Relaxed surfaces of MoV6Se14 (Cm)

Miller indices refer to the conventional cell with roughly a = 40.1 Å, b = 3.3 Å, c = 6.6 Å, beta = 106.8°. A slab's termination, or an adsorbate's site, needn't be the most stable one. Unless it was free, the lattice is the bulk crystal's, which may come from another functional.

A (001) slab (4 Mo, 56 Se and 24 V atoms), relaxed in r2SCAN+D4 with the first 28 atoms held:
84
Lattice="3.3317 0 0 0 40.4804 0 0 0 24.2281" pbc="T T F"
Se 1.666 2.898 10.534
Se 0 5.781 10.495
Se 1.666 8.675 10.501
Se 0 11.574 10.498
Se 1.666 14.473 10.493
Se 0 17.37 10.474
Se 1.666 20.202 10.517
Se 0 23.138 10.534
Se 1.666 26.021 10.495
Se 0 28.915 10.501
Se 1.666 31.814 10.498
Se 0 34.713 10.493
Se 1.666 37.611 10.474
Se 0 40.442 10.517
Se 1.666 0.975 13.694
Se 0 3.857 13.75
Se 0 9.64 13.749
Se 1.666 12.537 13.741
Se 0 15.44 13.745
Se 1.666 18.276 13.703
Se 0 21.215 13.694
Se 1.666 24.098 13.75
Se 1.666 29.88 13.749
Se 0 32.777 13.741
Se 1.666 35.68 13.745
Se 0 38.516 13.703
Se 1.666 6.746 13.751
Se 0 26.986 13.751
Se 1.666 2.902 7.287
Se 0 5.787 7.34
Se 1.666 8.676 7.344
Se 0 11.57 7.341
Se 1.666 14.466 7.333
Se 0 17.366 7.337
Se 1.666 20.204 7.289
Se 0 23.142 7.287
Se 1.666 26.027 7.34
Se 0 28.916 7.344
Se 1.666 31.81 7.341
Se 0 34.706 7.333
Se 1.666 37.606 7.337
Se 0 40.444 7.289
Mo 0 1.904 8.912
V 1.666 4.799 8.919
V 0 7.707 8.926
V 1.666 10.605 8.926
V 0 13.504 8.921
V 1.666 16.399 8.914
V 0 19.332 8.907
Mo 1.666 22.144 8.912
V 0 25.039 8.919
V 1.666 27.947 8.926
V 0 30.845 8.926
V 1.666 33.744 8.921
V 0 36.639 8.914
V 1.666 39.572 8.907
V 1.666 2.868 15.323
V 0 5.778 15.328
V 1.666 8.676 15.327
V 0 11.575 15.321
V 1.666 14.471 15.311
V 0 17.403 15.31
Mo 1.666 20.217 15.312
V 0 23.109 15.323
V 1.666 26.019 15.328
V 0 28.916 15.327
V 1.666 31.815 15.321
V 0 34.711 15.311
V 1.666 37.643 15.31
Mo 0 40.458 15.312
Se 1.666 0.965 16.941
Se 0 3.852 16.903
Se 1.666 6.748 16.908
Se 0 9.646 16.906
Se 1.666 12.545 16.9
Se 0 15.441 16.883
Se 1.666 18.273 16.927
Se 0 21.206 16.941
Se 1.666 24.093 16.903
Se 0 26.988 16.908
Se 1.666 29.887 16.906
Se 0 32.785 16.9
Se 1.666 35.681 16.883
Se 0 38.513 16.927
